Relaxed crystal structures

As2O3 (P21/c), relaxed in PBE:
{"group": "P2_1/c", "cell": {"a": 4.67, "b": 14.274, "c": 7.119, "beta": 126.94}, "sites": [["As", "4e", 0.1213, 0.1598, 0.12], ["As", "4e", 0.2739, 0.1126, 0.7407], ["O", "4e", 0.0096, 0.6167, 0.6641], ["O", "4e", 0.1253, 0.2162, 0.5592], ["O", "4e", 0.3354, 0.652, 0.4732]]}

As2O3 (P21/c), relaxed in PBE:
{"group": "P2_1/n", "cell": {"a": 8.317, "b": 4.697, "c": 10.338, "beta": 80.46}, "sites": [["As", "4e", 0.6204, 0.897, 0.2941], ["As", "4e", 0.1872, 0.3493, 0.3566], ["O", "4e", 0.683, 0.5263, 0.2895], ["O", "4e", 0.2369, 0.2037, 0.1892], ["O", "4e", 0.9717, 0.3975, 0.3551]]}

As2O3 (Fd-3m), relaxed in PBE:
{"group": "Fd-3m", "origin": 1, "cell": {"a": 11.867}, "sites": [["As", "32e", 0.9031, 0.9031, 0.9031], ["O", "48f", 0.1664, 0, 0]]}

As2O3 (P-421c), relaxed in PBE:
{"group": "P-42_1c", "cell": {"a": 6.92, "c": 9.642}, "sites": [["As", "8e", 0.063, 0.2802, 0.4207], ["O", "8e", 0.3281, 0.3383, 0.0777], ["O", "4d", 0, 0.5, 0.5149]]}

As2O3 (Pnn2), relaxed in PBE:
{"group": "Pnn2", "cell": {"a": 8.696, "b": 4.19, "c": 4.058}, "sites": [["As", "4c", 0.1431, 0.2243, 0.193], ["O", "4c", 0.247, 0.8469, 0.325], ["O", "2a", 0, 0, -0.0539]]}

As2O3 (P42/mbc), relaxed in PBE:
{"group": "P4_2/mbc", "cell": {"a": 6.952, "c": 5.707}, "sites": [["As", "8h", 0.1015, 0.2412, 0], ["O", "4a", 0, 0, 0], ["O", "8g", 0.2161, 0.7161, 0.25]]}

As2O3 (Ima2), relaxed in PBE:
{"group": "Ima2", "cell": {"a": 5.563, "b": 7.008, "c": 7.213}, "sites": [["As", "4b", 0.25, 0.1408, 0.225], ["As", "4b", 0.25, 0.8013, 0.8842], ["O", "4b", 0.25, 0.0571, 0.9823], ["O", "8c", -0.0093, 0.2977, 0.1929]]}

As2O3 (P2/c), relaxed in PBE:
{"group": "P2/c", "cell": {"a": 4.132, "b": 4.053, "c": 17.461, "beta": 89.38}, "sites": [["As", "4g", 0.2312, 0.2424, 0.1785], ["As", "4g", 0.7292, 0.7402, 0.0688], ["O", "4g", 0.8596, 0.3728, 0.1249], ["O", "4g", 0.3541, 0.8728, 0.1231], ["O", "2e", 0, -0.0043, 0.25], ["O", "2b", 0.5, 0.5, 0]]}

As2O3 (P-3m1), relaxed in PBE:
{"group": "P-3m1", "cell": {"a": 3.558, "c": 5.434}, "sites": [["As", "2d", "1/3", "2/3", 0.2482], ["O", "2d", "1/3", "2/3", 0.6287], ["O", "1a", 0, 0, 0]]}
